Relaxed structures: Zn0.125Cd0.875Te/MgTe on Zn0.25Cd0.75Te(001)

Each layer is strained to the substrate's lattice, and an alloy is one quasirandom cell.

Bulk MgTe, strained in its (001) plane (MgTe), relaxed in r2SCAN+rVV10:
{"group": "I-4m2", "cell": {"a": 4.538, "c": 6.484}, "sites": [["Mg", "2a", 0, 0, 0], ["Te", "2d", 0, 0.5, 0.75]]}

A superlattice of the two layers (20 Cd, 24 Mg, 48 Te and 4 Zn atoms), relaxed in r2SCAN:
96
Lattice="9.0764 0 0 0 9.0764 0 0 0 39.0868" pbc="T T T"
Cd 4.567 0.022 0.803
Zn 9.048 0.031 0.819
Cd 4.573 4.517 0.791
Cd 9.046 4.523 0.779
Te 2.169 0.008 2.315
Te 6.906 0.104 2.418
Te 2.27 4.537 2.401
Te 6.812 4.431 2.506
Cd 2.261 2.246 4.036
Zn 6.832 2.246 4.024
Cd 2.252 6.836 4.018
Cd 6.823 6.83 4.014
Te 4.65 2.256 5.573
Te 8.977 2.268 5.602
Te 0 6.805 5.699
Te 4.537 6.811 5.669
Cd 4.554 0.024 7.309
Cd 9.061 0.027 7.317
Cd 4.555 4.506 7.315
Cd 9.063 4.508 7.327
Te 2.269 0.008 8.97
Te 6.807 0 8.998
Te 2.264 4.533 8.998
Te 6.815 4.539 9.025
Cd 2.238 2.255 10.669
Cd 6.835 2.254 10.678
Cd 2.236 6.826 10.682
Cd 6.833 6.823 10.688
Te 4.536 2.27 12.297
Te 4.542 6.806 12.327
Te -0.001 2.171 12.393
Te 9.063 6.918 12.424
Cd 4.565 0.017 13.984
Zn 9.053 0.026 13.969
Cd 4.569 4.522 13.981
Cd 9.052 4.53 13.963
Te 2.162 0.005 15.489
Te 6.915 0.103 15.58
Te 2.268 4.539 15.596
Te 6.815 4.436 15.686
Cd 2.254 2.237 17.22
Zn 6.836 2.241 17.195
Cd 2.247 6.844 17.205
Cd 6.831 6.839 17.189
Te 4.654 2.24 18.746
Te 8.97 2.26 18.797
Te 4.542 6.825 18.852
Te 9.074 6.813 18.904
Mg 4.56 0.023 20.439
Mg 4.56 4.507 20.397
Mg 9.057 4.509 20.446
Mg 9.057 0.026 20.462
Te 2.277 0.019 22.044
Te 2.284 4.513 22.024
Te 6.802 0.004 22.091
Te 6.795 4.529 22.07
Mg 2.273 6.8 23.645
Mg 2.273 2.272 23.685
Mg 6.804 2.272 23.702
Mg 6.804 6.8 23.688
Te 0.005 2.269 25.308
Te 4.533 2.269 25.315
Te 0.012 6.804 25.289
Te 4.527 6.805 25.295
Mg 0.003 4.541 26.923
Mg 4.535 4.542 26.925
Mg 0.003 9.07 26.923
Mg 4.535 9.07 26.925
Te 2.269 4.538 28.545
Te 6.807 4.538 28.541
Te 2.27 9.075 28.549
Te 6.806 9.075 28.545
Mg 2.273 2.271 30.168
Mg 6.802 2.271 30.168
Mg 2.273 6.804 30.167
Mg 6.802 6.804 30.166
Te 0.001 2.274 31.782
Te 4.536 2.281 31.8
Te 0 6.802 31.776
Te 4.536 6.795 31.794
Mg 0.003 4.542 33.406
Mg 4.532 4.542 33.445
Mg 0.004 9.073 33.388
Mg 4.532 9.073 33.401
Te 6.827 4.545 35.044
Te 2.262 9.063 35.018
Te 6.812 9.07 34.997
Te 2.246 4.552 35.064
Mg 2.237 2.249 36.641
Mg 6.835 2.248 36.627
Mg 6.834 6.829 36.65
Mg 2.234 6.829 36.692
Te 4.543 2.267 38.18
Te 4.556 6.81 38.231
Te 9.067 2.158 38.294
Te 9.049 6.927 38.345
